Relaxed crystal structures

MnRh6Zn5 (Cmmm), relaxed in r2SCAN:
{"group": "Cmmm", "cell": {"a": 4.23, "b": 12.673, "c": 5.976}, "sites": [["Mn", "2a", 0, 0, 0], ["Rh", "4l", 0, 0.5, 0.2509], ["Rh", "8n", 0, 0.1664, 0.2501], ["Zn", "2d", 0, 0, 0.5], ["Zn", "4i", 0, 0.334, 0], ["Zn", "4j", 0, 0.3334, 0.5]]}

Sc5MnRh6 (Immm), relaxed in r2SCAN:
{"group": "Immm", "cell": {"a": 4.491, "b": 6.387, "c": 13.469}, "sites": [["Sc", "2a", 0, 0, 0], ["Sc", "4i", 0, 0, 0.3405], ["Sc", "4j", 0.5, 0, 0.1689], ["Mn", "2d", 0.5, 0, 0.5], ["Rh", "4h", 0, 0.2526, 0.5], ["Rh", "8l", 0, 0.25, 0.1663]]}

MnRh6In5 (Cmmm), relaxed in r2SCAN:
{"group": "Cmmm", "cell": {"a": 4.491, "b": 13.484, "c": 6.364}, "sites": [["Mn", "2a", 0, 0, 0], ["Rh", "4l", 0, 0.5, 0.2495], ["Rh", "8n", 0, 0.1662, 0.2476], ["In", "2d", 0, 0, 0.5], ["In", "4i", 0, 0.337, 0], ["In", "4j", 0, 0.3331, 0.5]]}

ZrMnRh2 (P4/mmm), relaxed in r2SCAN:
{"group": "P4/mmm", "cell": {"a": 4.306, "c": 3.405}, "sites": [["Zr", "1a", 0, 0, 0], ["Mn", "1c", 0.5, 0.5, 0], ["Rh", "2e", 0, 0.5, 0.5]]}

Mg5MnRh6 (Cmmm), relaxed in r2SCAN:
{"group": "Cmmm", "cell": {"a": 4.345, "b": 13.039, "c": 6.154}, "sites": [["Mg", "2a", 0, 0, 0], ["Mg", "4i", 0, 0.3333, 0], ["Mg", "4j", 0, 0.3318, 0.5], ["Mn", "2d", 0, 0, 0.5], ["Rh", "4l", 0, 0.5, 0.2584], ["Rh", "8n", 0, 0.1634, 0.2528]]}

MnRh5Zn6 (Immm), relaxed in r2SCAN:
{"group": "Immm", "cell": {"a": 4.217, "b": 6.047, "c": 12.669}, "sites": [["Mn", "2a", 0, 0, 0], ["Rh", "2d", 0.5, 0, 0.5], ["Rh", "4i", 0, 0, 0.3323], ["Rh", "4j", 0.5, 0, 0.1542], ["Zn", "4h", 0, 0.2327, 0.5], ["Zn", "8l", 0, 0.2583, 0.1724]]}
